Relaxed structures from a DFT study of the reaction Si-H + NH3 → Si-NH2 + H2 of one molecule with one Si-H bond in hydrogenated amorphous silicon carbide (SiC:H) with 42% H (modelled as Si40C44H60)

They can include metastable forms, forms that only their symmetry keeps from distorting, and reference structures, such as a clean host or a free molecule. Many lattices were held, and may come from another functional. Learned potentials proposed many of the starting structures, and made any amorphous part.

A cell of the film with the gas or its products, at a minimum along the reaction's path (44 C, 63 H, 1 N and 40 Si atoms), relaxed in r2SCAN+rVV10:
148
Lattice="11.4474 0.0899 0.2457 0.0923 10.924 -0.1013 0.2457 -0.1011 11.2469" pbc="T T T"
H 2.899 6.172 0.014
C 1.961 2.381 0.241
Si 9.568 3.327 0.203
Si 3.102 0.864 0.291
H 2.84 9.368 0.352
H 6.276 9.383 0.416
C 2.197 10.256 0.446
C 3.376 5.332 0.536
H 5.452 0.534 0.987
C 9.466 5.027 0.961
H 10.469 5.47 0.958
Si 5.144 5.821 1.008
C 8.611 8.045 1.004
Si 10.444 8.657 1.022
C 10.62 2.025 1.144
H 7.342 2.689 1.093
H 4.844 7.233 1.305
H 11.28 7.485 1.392
C 4.542 0.861 1.505
H 2.906 5.306 1.532
Si 9.569 0.513 1.599
Si 0.83 2.314 1.781
H 5.38 3.615 1.819
H 4.748 1.827 1.97
H 9.13 4.915 2.002
Si 1.269 10.209 2.053
H 7.129 9.966 2.213
C 10.827 10.059 2.216
H 4.365 0.136 2.308
C 5.602 4.558 2.344
H 7.275 1.034 2.449
H 2.058 7.878 2.357
H 6.691 4.548 2.493
H 11.092 4.949 2.5
H 0.931 3.539 2.583
H 5.497 8.102 2.641
H 11.281 6.572 2.749
Si 7.754 8.723 2.699
H 6.492 6.681 2.809
C 1.392 0.954 2.936
C 8.279 1.104 2.882
C 2.16 8.807 2.935
H 3.226 9.072 2.91
H 8.508 2.171 2.986
H 0.94 5.411 3.076
H 2.446 1.161 3.168
N 11.39 5.647 3.171
C 6.307 7.67 3.232
H 8.633 6.166 3.65
H 10.871 7.901 3.694
H 3.378 5.06 3.758
H 0.856 1.037 3.885
Si 10.523 9.307 3.938
H 4.465 1.968 3.989
Si 4.743 4.486 4.004
H 1.908 8.602 3.973
H 7.908 3.505 4.092
C 8.711 9.348 4.24
H 10.457 3.983 4.491
H 1.163 6.791 4.548
Si 8.309 0.394 4.632
H 10.595 1.46 4.646
H 5.099 9.868 4.641
C 4.6 2.746 4.748
C 8.804 6.222 4.736
Si 5.588 7.335 4.936
H 4.175 7.816 5.009
Si 10.547 5.382 5.109
C 7.73 3.478 5.173
C 5.614 5.528 5.288
C 0.491 6.454 5.34
H 0.976 9.93 5.264
C 9.86 1.336 5.448
H 2.005 2.123 5.441
Si 8.468 7.921 5.509
Si 7.446 5.243 5.619
C 11.393 9.652 5.62
Si 6.192 2.489 5.695
C 6.763 0.693 5.81
H 2.694 5.117 5.774
Si 5.881 9.963 5.912
H 1.087 5.883 6.048
Si 3.221 2.691 6.083
Si 9.26 3.016 6.161
C 6.693 8.186 6.172
H 8.221 9.928 6.322
C 3.086 4.479 6.567
Si 11.361 8.007 6.587
Si 10.419 10.928 6.597
C 10.273 4.551 6.898
Si 4.841 4.956 6.931
C 9.58 7.717 7.041
C 8.754 10.37 7.15
H 0.863 2.74 7.387
C 5.774 3.342 7.375
H 4.312 8.862 7.354
C 4.836 9.819 7.437
Si 7.56 0.886 7.519
H 2.478 4.619 7.463
C 7.631 5.641 7.501
H 1.738 7.001 7.638
H 4.078 10.583 7.563
C 8.499 2.493 7.724
C 3.431 1.835 7.794
Si 9.391 6.007 7.821
H 2.918 0.875 7.869
Si 6.595 7.226 7.876
C 0.97 7.745 7.873
H 4.028 7.017 8.016
H 1.506 8.669 8.114
Si 7.33 3.913 8.188
Si 11.456 3.9 8.202
C 4.92 6.394 8.162
H 0.411 0.611 8.321
Si 8.877 8.947 8.258
H 2.775 2.506 8.376
H 0.865 4.931 8.412
C 10.824 0.375 8.456
Si 5.109 2.149 8.667
Si 9.696 1.812 8.948
Si 5.896 9.913 8.988
H 2.06 10.129 9.012
C 6.468 0.759 9.051
H 4.843 6.003 9.185
C 7.272 8.567 9.164
H 2.677 4.15 9.539
C 9.903 6.311 9.68
Si 11.562 7.372 9.725
Si 10.19 10.06 9.702
C 10.856 2.992 9.832
H 10.386 5.349 9.927
H 4.995 9.629 10.132
H 3.882 0.644 10.163
H 6.559 6.325 10.232
Si 7.966 1.128 10.302
C 5.049 3.044 10.337
H 1.054 6.426 10.27
Si 1.287 10.233 10.278
Si 6.792 3.907 10.414
Si 0.568 1.688 10.595
C 11.402 9.013 10.611
Si 3.326 3.685 10.792
H 5.255 2.232 11.046
C 6.88 5.682 11.064
Si 7.853 9.055 11.05
C 8.949 10.645 11.087
C 7.959 2.717 11.313
Si 8.729 6.258 11.321

A cell of the film with the gas or its products, at a minimum along the reaction's path (44 C, 63 H, 1 N and 40 Si atoms), relaxed in r2SCAN+rVV10:
148
Lattice="11.4474 0.0899 0.2457 0.0923 10.924 -0.1013 0.2457 -0.1011 11.2469" pbc="T T T"
H 2.881 6.224 0.015
Si 3.068 0.927 0.236
C 1.927 2.44 0.154
H 2.816 9.429 0.317
H 6.262 9.396 0.349
C 2.164 10.313 0.367
C 3.368 5.382 0.525
C 8.602 8.076 0.947
H 5.379 0.531 0.987
C 10.578 2.022 1.006
H 7.35 2.739 1.034
C 9.485 5.036 0.982
Si 5.144 5.871 0.972
Si 10.456 8.653 0.954
H 10.49 5.434 1.175
H 4.865 7.298 1.214
H 11.273 7.478 1.373
Si 9.53 0.53 1.499
C 4.48 0.919 1.483
H 2.909 5.351 1.526
Si 0.728 2.436 1.633
H 5.361 3.678 1.815
H 4.725 1.893 1.909
H 9.035 4.844 1.97
Si 1.218 10.306 1.963
H 7.085 10 2.128
C 10.793 10.094 2.122
H 4.266 0.239 2.316
H 0.651 3.782 2.265
C 5.576 4.627 2.334
H 2.068 8.026 2.326
H 7.245 1.083 2.353
H 6.662 4.613 2.5
H 5.433 8.15 2.612
Si 7.704 8.761 2.631
C 1.296 1.089 2.824
C 8.246 1.144 2.794
H 6.425 6.729 2.782
H 8.482 2.211 2.895
C 2.152 8.964 2.892
H 3.211 9.251 2.862
H 2.344 1.262 3.108
C 6.25 7.723 3.196
H 10.716 7.909 3.519
H 8.556 6.207 3.607
H 3.36 5.202 3.742
H 0.734 1.04 3.763
Si 10.452 9.33 3.826
H 4.402 2.062 3.938
H 1.908 8.757 3.932
H 7.833 3.551 4.033
Si 4.696 4.561 3.99
H 1.255 2.739 4.081
H 10.52 4.443 4.066
H 0.77 6.891 4.051
C 8.646 9.409 4.17
H 1.787 4.29 4.262
H 10.516 1.516 4.545
Si 8.242 0.439 4.551
H 5.034 9.921 4.603
C 4.513 2.828 4.713
C 8.684 6.3 4.695
N 1.561 3.427 4.761
Si 5.53 7.396 4.907
C 0.372 6.55 5.006
H 4.118 7.876 4.969
C 7.66 3.532 5.115
Si 10.374 5.489 5.132
H 0.913 9.983 5.146
C 5.549 5.593 5.284
C 9.801 1.385 5.364
H 0.762 3.629 5.366
H 1.157 5.994 5.524
Si 8.385 7.997 5.45
C 11.334 9.696 5.503
H 2.34 1.402 5.606
Si 7.365 5.294 5.584
Si 6.104 2.542 5.656
C 6.706 0.749 5.754
Si 5.814 10.026 5.873
Si 3.06 2.689 6.003
H 2.614 5.242 6.01
Si 9.169 3.026 6.1
C 6.633 8.254 6.137
H 8.16 9.984 6.258
Si 11.321 8.039 6.427
Si 10.281 0.041 6.606
C 3.062 4.492 6.668
C 10.244 4.566 6.779
Si 4.805 4.986 6.936
C 9.549 7.758 6.952
C 8.712 10.419 7.077
H 0.823 2.766 7.292
C 5.756 3.387 7.346
H 4.248 8.94 7.327
C 4.785 9.892 7.407
Si 7.512 0.932 7.463
C 7.604 5.686 7.456
H 1.634 6.877 7.474
H 4.04 10.67 7.536
H 2.563 4.573 7.633
C 8.466 2.533 7.676
C 0.931 7.687 7.705
C 3.397 1.926 7.82
Si 9.352 6.064 7.769
Si 6.562 7.28 7.838
H 2.889 0.965 7.92
H 1.553 8.571 7.907
H 4.01 7.056 8.007
Si 11.426 3.929 8.13
H 0.391 0.631 8.216
Si 7.302 3.958 8.151
C 4.906 6.44 8.153
Si 8.854 8.994 8.183
H 0.819 4.975 8.302
C 10.799 0.403 8.365
H 2.771 2.603 8.426
Si 5.072 2.208 8.643
Si 9.674 1.838 8.879
Si 5.868 9.966 8.943
H 2.058 10.099 8.91
C 6.444 0.808 9.008
C 7.256 8.612 9.103
H 4.843 6.066 9.184
H 2.671 4.266 9.52
C 9.903 6.324 9.618
Si 11.56 7.392 9.612
Si 10.177 10.084 9.627
C 10.834 3.036 9.738
H 10.392 5.364 9.861
H 3.886 0.703 10.127
H 1.08 6.46 10.132
H 4.985 9.671 10.098
Si 7.948 1.163 10.242
H 6.598 6.37 10.216
Si 1.287 10.246 10.172
C 5.041 3.107 10.312
Si 6.781 3.952 10.377
Si 0.557 1.711 10.477
C 11.397 9.024 10.517
Si 3.314 3.754 10.754
H 5.237 2.296 11.026
C 6.901 5.711 11.043
Si 7.839 9.074 10.981
C 8.924 10.665 11.009
C 7.954 2.76 11.248
Si 8.755 6.269 11.313
Si 9.804 3.268 11.381

A cell of the film with the gas or its products, at a minimum along the reaction's path (44 C, 63 H, 1 N and 40 Si atoms), relaxed in r2SCAN+rVV10:
148
Lattice="11.4474 0.0899 0.2457 0.0923 10.924 -0.1013 0.2457 -0.1011 11.2469" pbc="T T T"
Si 8.646 6.387 0.143
C 2.053 2.467 0.198
Si 9.69 3.379 0.202
Si 3.191 0.951 0.297
C 3.409 5.519 0.26
H 6.386 9.383 0.43
H 2.923 9.469 0.437
C 2.272 10.355 0.472
H 10.796 5.472 0.794
H 5.465 0.399 1.004
C 9.775 5.093 0.952
Si 5.134 5.829 0.975
C 8.734 8.083 1.031
Si 10.589 8.674 1.049
C 10.708 2.06 1.124
H 7.467 2.723 1.1
H 2.806 5.671 1.171
H 4.874 7.217 1.388
C 4.63 0.9 1.513
H 11.411 7.507 1.471
Si 9.655 0.552 1.595
Si 0.901 2.486 1.711
H 4.992 1.859 1.884
H 4.323 3.799 1.913
H 9.641 5.049 2.035
H 6.053 3.796 2.129
H 7.649 4.941 2.146
Si 1.341 10.368 2.084
H 7.198 9.975 2.216
C 10.918 10.12 2.221
H 0.892 3.851 2.311
C 5.167 4.423 2.252
H 4.38 0.276 2.378
H 7.349 1.04 2.422
H 2.192 8.086 2.408
H 5.565 8.137 2.651
Si 7.829 8.734 2.703
H 6.519 6.69 2.8
C 8.343 1.122 2.874
C 1.447 1.166 2.925
H 7.669 4.928 2.885
H 8.545 2.193 2.991
C 2.278 9.012 2.993
H 3.338 9.297 2.969
H 2.501 1.347 3.176
C 6.373 7.683 3.231
H 10.291 3.887 3.472
H 10.854 7.908 3.586
H 8.803 6.213 3.705
H 0.902 1.23 3.871
Si 10.574 9.322 3.912
H 4.478 2.012 4.023
H 3.336 5.14 3.95
H 2.033 8.778 4.027
H 7.89 3.523 4.084
Si 4.696 4.524 4.055
H 0.848 6.856 4.119
C 8.764 9.373 4.244
N 10.588 3.948 4.444
H 11.511 3.514 4.509
Si 8.352 0.399 4.627
H 10.623 1.37 4.615
H 5.129 9.9 4.681
C 4.624 2.776 4.795
C 8.854 6.264 4.799
Si 5.65 7.362 4.939
H 4.238 7.843 5.009
C 0.504 6.523 5.096
C 7.766 3.497 5.171
H 1.025 9.965 5.238
C 5.668 5.552 5.288
C 9.898 1.301 5.432
Si 10.517 5.468 5.351
H 2.04 2.176 5.503
Si 8.517 7.97 5.532
Si 7.488 5.264 5.634
H 1.314 5.975 5.581
C 11.451 9.666 5.597
Si 6.236 2.513 5.713
C 6.816 0.716 5.82
H 2.73 5.15 5.879
Si 5.931 9.994 5.939
Si 3.273 2.721 6.143
Si 9.36 3.031 6.051
C 6.747 8.217 6.185
H 8.268 9.949 6.345
Si 11.442 8.013 6.517
C 3.152 4.505 6.648
Si 10.472 10.926 6.588
C 10.344 4.627 6.987
Si 4.917 4.983 6.957
C 9.662 7.754 7.041
C 8.813 10.39 7.165
H 0.932 2.806 7.365
C 5.852 3.371 7.395
H 4.42 8.86 7.411
Si 7.644 0.928 7.516
C 7.694 5.676 7.512
C 4.919 9.831 7.484
H 2.587 4.638 7.57
H 1.736 6.852 7.585
H 4.143 10.569 7.632
C 8.609 2.533 7.672
C 3.509 1.836 7.825
C 1.041 7.671 7.805
H 3.037 0.855 7.865
Si 9.437 6.072 7.874
Si 6.663 7.262 7.892
H 1.667 8.553 8.001
H 4.095 7.014 8.126
Si 7.428 3.934 8.186
Si 11.551 3.951 8.242
C 5.009 6.413 8.198
H 0.499 0.627 8.289
Si 8.969 8.979 8.274
C 10.907 0.396 8.438
H 2.824 2.454 8.428
H 0.967 4.96 8.472
Si 5.195 2.18 8.688
Si 9.783 1.847 8.917
Si 6.001 9.951 9.016
H 2.177 10.113 9.015
C 6.563 0.804 9.061
H 5.009 5.983 9.208
C 7.367 8.59 9.181
H 2.77 4.095 9.4
C 9.974 6.36 9.699
Si 11.647 7.401 9.704
Si 10.292 10.092 9.708
C 10.941 3.019 9.815
H 10.462 5.39 9.907
H 3.984 0.697 10.177
H 1.136 6.45 10.241
H 5.111 9.682 10.173
Si 8.07 1.174 10.301
C 5.142 3.103 10.34
H 6.714 6.384 10.345
Si 1.397 10.259 10.274
Si 6.897 3.951 10.426
Si 0.658 1.719 10.568
C 11.512 9.037 10.607
Si 3.399 3.761 10.696
H 3.333 6.206 10.815
H 5.322 2.315 11.082
Si 7.966 9.077 11.063
C 9.044 10.682 11.086
C 7.001 5.695 11.158
C 8.076 2.771 11.319

A cell of the film after the reaction, with the volatile product taken out (44 C, 61 H, 1 N and 40 Si atoms), relaxed in r2SCAN+rVV10:
146
Lattice="11.4474 0.0899 0.2457 0.0923 10.924 -0.1013 0.2457 -0.1011 11.2469" pbc="T T T"
Si 8.595 6.383 0.13
C 2.034 2.447 0.18
Si 9.646 3.368 0.209
Si 3.169 0.933 0.272
H 2.899 9.448 0.409
H 6.366 9.418 0.417
C 3.462 5.387 0.517
C 2.254 10.338 0.452
H 5.502 0.566 0.992
Si 5.232 5.858 1
C 8.7 8.085 1.019
Si 10.557 8.666 1.034
C 10.691 2.057 1.115
H 7.422 2.723 1.084
C 9.525 5.031 1.072
H 4.953 7.28 1.27
H 10.509 5.431 1.352
H 11.369 7.485 1.446
C 4.597 0.924 1.499
H 2.975 5.366 1.506
Si 9.639 0.548 1.583
Si 0.889 2.47 1.698
H 5.432 3.658 1.826
H 4.826 1.891 1.951
H 8.974 4.828 2.006
Si 1.324 10.351 2.064
H 7.176 9.986 2.216
C 10.9 10.109 2.207
H 4.398 0.218 2.314
H 0.895 3.835 2.296
H 7.337 1.052 2.417
C 5.659 4.599 2.352
H 2.173 8.065 2.388
H 6.746 4.576 2.507
H 5.554 8.105 2.646
Si 7.811 8.747 2.698
H 6.558 6.694 2.835
C 1.436 1.146 2.908
C 8.333 1.125 2.865
H 3.32 9.277 2.95
H 8.543 2.195 2.983
C 2.259 8.992 2.973
H 2.491 1.324 3.155
C 6.368 7.689 3.242
H 10.287 3.949 3.432
H 10.844 7.904 3.58
H 8.748 6.173 3.691
H 3.429 5.1 3.765
H 0.894 1.21 3.856
Si 10.563 9.318 3.904
H 4.506 2.008 3.994
Si 4.79 4.527 4.011
H 2.013 8.76 4.006
H 7.888 3.571 4.066
H 0.847 6.859 4.123
C 8.754 9.376 4.238
N 10.582 3.974 4.406
H 11.504 3.539 4.463
Si 8.347 0.404 4.616
H 10.618 1.379 4.603
H 5.128 9.901 4.664
C 4.646 2.784 4.753
C 8.832 6.263 4.784
Si 5.638 7.37 4.945
H 4.225 7.849 5.007
C 0.492 6.526 5.097
C 7.764 3.511 5.155
H 1.016 9.959 5.231
Si 10.502 5.475 5.336
C 5.658 5.564 5.305
C 9.893 1.309 5.42
H 2.052 2.175 5.457
Si 8.501 7.968 5.523
Si 7.479 5.272 5.641
H 1.291 5.97 5.589
C 11.44 9.666 5.591
Si 6.24 2.518 5.696
C 6.811 0.72 5.806
H 2.774 5.161 5.777
Si 5.921 10.001 5.927
Si 9.351 3.036 6.039
Si 3.278 2.734 6.094
C 6.734 8.225 6.186
H 8.26 9.952 6.33
Si 11.429 8.014 6.515
C 3.14 4.521 6.581
Si 10.463 10.932 6.578
C 10.334 4.625 6.973
Si 4.897 4.99 6.951
C 9.648 7.747 7.038
C 8.805 10.392 7.151
H 0.91 2.792 7.365
C 5.838 3.376 7.377
H 4.378 8.891 7.388
Si 7.633 0.927 7.502
H 2.519 4.667 7.464
C 7.685 5.679 7.518
C 4.895 9.852 7.465
H 1.725 6.852 7.577
H 4.132 10.608 7.608
C 8.594 2.534 7.656
C 3.494 1.873 7.8
C 1.028 7.668 7.802
H 2.985 0.912 7.869
Si 9.431 6.065 7.881
Si 6.645 7.264 7.891
H 1.654 8.55 8.002
H 4.077 7.038 8.067
Si 7.414 3.93 8.172
Si 11.534 3.947 8.236
C 4.978 6.424 8.19
H 0.482 0.633 8.284
Si 8.952 8.98 8.262
C 10.89 0.403 8.431
H 2.838 2.538 8.389
H 0.965 4.947 8.464
Si 5.181 2.185 8.669
Si 9.763 1.853 8.91
C 6.546 0.803 9.042
Si 5.978 9.955 8.998
H 2.146 10.117 8.998
H 4.929 6.024 9.211
C 7.348 8.597 9.17
H 2.798 4.23 9.495
C 9.98 6.343 9.72
Si 11.645 7.392 9.707
Si 10.275 10.09 9.696
C 10.915 3.03 9.82
H 10.465 5.375 9.945
H 3.964 0.684 10.152
H 1.154 6.458 10.24
H 5.09 9.682 10.155
Si 8.048 1.168 10.286
C 5.134 3.089 10.331
H 6.691 6.364 10.251
Si 1.37 10.256 10.261
Si 6.884 3.939 10.405
Si 0.635 1.719 10.559
C 11.491 9.032 10.597
Si 3.413 3.751 10.758
H 5.329 2.286 11.052
C 6.991 5.704 11.077
Si 7.942 9.085 11.052
C 9.03 10.682 11.072
H 3.245 6.131 11.238
C 8.043 2.752 11.306

A cell of the film with the gas or its products, at a minimum along the reaction's path (44 C, 63 H, 1 N and 40 Si atoms), relaxed in r2SCAN+rVV10:
148
Lattice="11.5108 0.0147 0.3365 0.017 11.3964 0.351 0.337 0.3487 11.2962" pbc="T T T"
C 2.866 0.799 0.207
H 7.389 1.307 0.327
H 0.577 6.632 0.3
Si 1.101 1.476 0.378
H 1.641 4.907 0.359
C 4.435 3.59 0.545
H 6.563 8.138 0.465
H 8.855 6.264 0.554
C 11.122 0.358 0.943
C 7.995 0.546 0.869
Si 10.272 8.156 0.918
H 5.332 10.175 1.042
H 3.586 4.05 1.056
Si 9.582 1.52 1.177
H 5.164 3.28 1.302
H 6.863 5.402 1.397
C 9.377 6.631 1.447
H 10.138 5.869 1.681
Si 1.637 8.953 1.651
Si 3.54 0.062 1.835
C 1.038 2.543 1.931
H 1.786 3.347 1.971
C 5.232 10.535 2.073
Si 6.704 0.188 2.235
H 1.883 5.743 2.177
H 4.673 6.716 2.225
H 6.66 8.475 2.326
H 11.568 3.034 2.388
H 7.759 4.304 2.428
C 7.144 5.215 2.443
C 11.188 8.951 2.394
H 6.179 1.573 2.459
H 9.627 2.031 2.579
Si 2.285 7.094 2.661
H 8.241 9.023 2.731
Si 10.999 10.732 2.816
Si 8.254 6.676 2.897
C 2.735 9.903 2.862
H 3.748 2.302 2.991
H 6.229 4.993 2.984
C 4.155 7.231 3.05
C 7.436 8.35 3.088
Si 4.402 9.148 3.148
C 3.336 1.307 3.201
H 9.619 10.926 3.309
Si 1.488 1.503 3.486
H 11.37 5 3.76
C 0.621 11.211 3.963
H 3.844 0.929 4.097
C 1.203 7.773 4.135
Si 10.843 8.137 4.161
H 4.085 4.833 4.251
H 1.857 5.121 4.251
C 7.274 11.046 4.31
C 9.355 6.685 4.412
Si 1.784 9.734 4.435
H 8.314 11.344 4.449
H 6.659 0.276 4.638
H 0.597 3.451 4.569
Si 4.485 6.224 4.643
H 8.522 3.752 4.715
Si 6.893 9.242 4.675
H 6.432 4.817 4.906
Si 10.432 5.284 4.888
C 5.045 9.299 4.888
H 9.769 0.48 5.015
C 1.218 2.654 4.991
H 9.985 2.803 4.977
H 2.203 3.127 5.122
Si 1.571 6.258 5.15
C 9.466 3.718 5.277
C 6.244 5.807 5.338
H 4.772 8.336 5.35
H 4.491 0.393 5.746
C 10.564 9.21 5.723
Si 10.989 11.086 5.706
Si 7.954 6.618 5.768
C 3.171 6.649 6.019
C 7.542 8.361 6.228
C 2.493 9.857 6.327
Si 4.373 10.317 6.293
H 5.933 5.565 6.369
C 11.462 5.973 6.352
H 8.252 11.529 6.459
Si 0.592 2.176 6.712
H 3.394 5.914 6.809
Si 9.048 9.2 6.847
Si 11.372 7.837 6.943
C 11.528 0.397 7.001
Si 2.305 8.089 6.96
Si 9.164 3.824 7.11
C 8.414 5.576 7.349
C 8.459 10.955 7.365
H 5.359 7.204 7.475
H 8.131 2.863 7.596
Si 0.249 4.97 7.558
H 1.704 4.682 7.716
H 7.407 5.275 7.695
Si 6.356 8.278 7.683
H 6.366 1.111 7.849
C 5.479 9.916 7.8
Si 1.509 10.819 7.79
H 3.779 0.418 7.86
C 10.809 3.389 7.953
C 9.98 8.13 8.183
H 4.542 2.834 8.301
C 2.834 0.324 8.41
Si 6.866 11.104 8.352
Si 9.961 11.455 8.356
Si 2.198 2.092 8.504
Si 8.848 6.774 8.733
H 4.848 9.893 8.699
C 2.705 7.866 8.764
H 3.759 8.11 8.944
C 3.738 3.053 9.017
H 2.619 6.793 8.992
H 3.596 4.139 9.052
H 11.435 5.843 9.062
C 7.297 7.711 9.238
C 0.62 10.11 9.345
Si 10.384 9.489 9.391
C 9.927 0.944 9.615
Si 10.693 2.656 9.711
H 6.609 6.995 9.719
C 0.93 2.067 9.857
H 9.322 6.011 9.921
Si 1.653 8.748 10.033
C 7.221 10.734 10.132
H 1.211 5.469 10.237
Si 11.572 0.348 10.355
H 4.774 10.943 10.385
H 5.656 1.789 10.522
H 1.975 4.08 10.521
H 11.42 7.035 10.488
Si 3.337 11.193 10.536
Si 7.67 8.974 10.584
Si 4.349 2.481 10.741
N 2.058 5.087 10.652
H 6.366 11.115 10.691
C 0.442 7.652 10.874
Si 8.772 11.297 10.986
C 9.461 9.477 11.052
H 8.918 3.722 11.159
H 5.236 4.717 11.222
C 9.954 3.374 11.277
C 2.728 9.581 11.26
H 3.652 8.992 11.417
H 10.539 4.204 11.692

A cell of the film with the gas or its products, at a minimum along the reaction's path (44 C, 63 H, 1 N and 40 Si atoms), relaxed in r2SCAN+rVV10:
148
Lattice="11.5108 0.0147 0.3365 0.017 11.3964 0.351 0.337 0.3487 11.2962" pbc="T T T"
C 2.852 0.83 0.209
H 7.378 1.287 0.319
H 0.992 4.557 0.328
H 0.618 6.61 0.286
Si 1.092 1.523 0.368
H 6.57 8.11 0.469
C 4.505 3.586 0.57
H 8.879 6.241 0.557
C 11.12 0.369 0.945
C 7.987 0.534 0.869
Si 10.285 8.14 0.914
H 5.324 10.188 1.042
Si 9.571 1.515 1.175
H 5.312 3.251 1.229
H 3.703 3.994 1.189
H 6.867 5.418 1.381
C 9.388 6.62 1.452
Si 1.637 8.962 1.647
H 10.147 5.864 1.708
Si 3.528 0.079 1.833
C 1.01 2.539 1.957
H 1.749 3.351 1.996
C 5.222 10.549 2.073
Si 6.698 0.192 2.237
H 1.894 5.748 2.167
H 4.676 6.731 2.223
H 6.673 8.5 2.319
H 11.534 3.016 2.43
H 7.738 4.312 2.425
C 7.133 5.23 2.431
C 11.188 8.952 2.389
H 6.184 1.579 2.465
H 9.603 2.033 2.575
Si 2.285 7.1 2.657
H 8.256 9.031 2.744
Si 10.997 10.736 2.812
Si 8.251 6.681 2.892
C 2.729 9.913 2.86
H 3.736 2.31 3.002
H 6.209 5.018 2.961
C 4.154 7.242 3.047
C 7.441 8.36 3.086
Si 4.397 9.161 3.147
C 3.327 1.313 3.209
H 9.617 10.922 3.311
Si 1.477 1.501 3.495
H 11.368 5.008 3.758
C 0.614 11.207 3.969
H 3.837 0.932 4.101
C 1.202 7.773 4.133
H 4.077 4.841 4.24
H 1.852 5.118 4.248
Si 10.841 8.139 4.157
C 7.269 11.048 4.313
C 9.349 6.686 4.41
Si 1.78 9.739 4.435
H 8.309 11.348 4.449
H 6.654 0.279 4.641
H 0.595 3.452 4.573
Si 4.482 6.23 4.636
H 8.52 3.752 4.699
Si 6.889 9.244 4.675
H 6.427 4.82 4.885
Si 10.426 5.286 4.884
C 5.041 9.304 4.888
H 9.76 0.476 5.021
C 1.21 2.653 4.999
H 9.983 2.803 4.967
H 2.197 3.121 5.133
Si 1.567 6.256 5.146
C 9.461 3.718 5.266
C 6.239 5.805 5.328
H 4.767 8.339 5.346
C 10.558 9.206 5.724
Si 10.981 11.083 5.71
H 4.493 0.393 5.755
Si 7.947 6.616 5.764
C 3.167 6.651 6.015
C 7.534 8.357 6.228
C 2.491 9.861 6.332
Si 4.372 10.317 6.298
H 5.929 5.551 6.356
C 11.456 5.972 6.35
H 8.24 11.52 6.466
Si 0.581 2.177 6.717
H 3.395 5.913 6.801
Si 9.041 9.194 6.848
Si 11.366 7.836 6.94
C 11.52 0.395 7.005
Si 2.298 8.092 6.952
Si 9.15 3.817 7.098
C 8.405 5.57 7.342
C 8.45 10.945 7.37
H 5.356 7.192 7.475
H 8.113 2.856 7.574
H 1.685 4.676 7.716
H 7.398 5.273 7.689
Si 6.351 8.27 7.683
C 5.469 9.906 7.808
Si 1.505 10.827 7.795
H 3.771 0.439 7.861
H 6.361 1.098 7.865
C 10.789 3.384 7.949
Si 11.737 4.98 7.892
C 9.976 8.121 8.181
H 4.518 2.867 8.297
C 2.826 0.346 8.412
Si 6.859 11.091 8.363
Si 9.954 11.445 8.36
Si 2.179 2.112 8.514
Si 8.844 6.764 8.729
H 4.835 9.882 8.705
C 2.69 7.839 8.764
H 2.533 6.764 8.932
H 3.757 8.019 8.947
C 3.716 3.089 9.017
H 3.571 4.173 9.028
H 11.436 5.826 9.076
C 7.294 7.698 9.236
C 0.62 10.103 9.343
Si 10.385 9.479 9.389
C 9.912 0.931 9.617
Si 10.673 2.647 9.708
H 6.608 6.978 9.716
C 0.906 2.063 9.851
H 9.317 5.999 9.916
H 1.536 4.899 10.011
Si 1.655 8.75 10.037
C 7.215 10.712 10.141
Si 11.565 0.349 10.36
H 4.767 10.974 10.387
H 5.612 1.802 10.485
H 11.463 7.004 10.484
Si 3.33 11.223 10.539
Si 7.672 8.954 10.587
Si 4.323 2.523 10.742
H 6.36 11.093 10.7
N 2.025 4.753 10.895
C 0.463 7.634 10.875
H 2.682 5.53 10.985
Si 8.767 11.28 10.991
H 8.886 3.7 11.149
C 9.465 9.459 11.051
H 5.24 4.752 11.248
C 9.926 3.366 11.27
C 2.731 9.597 11.255
H 3.663 9.022 11.419
H 10.492 4.211 11.683
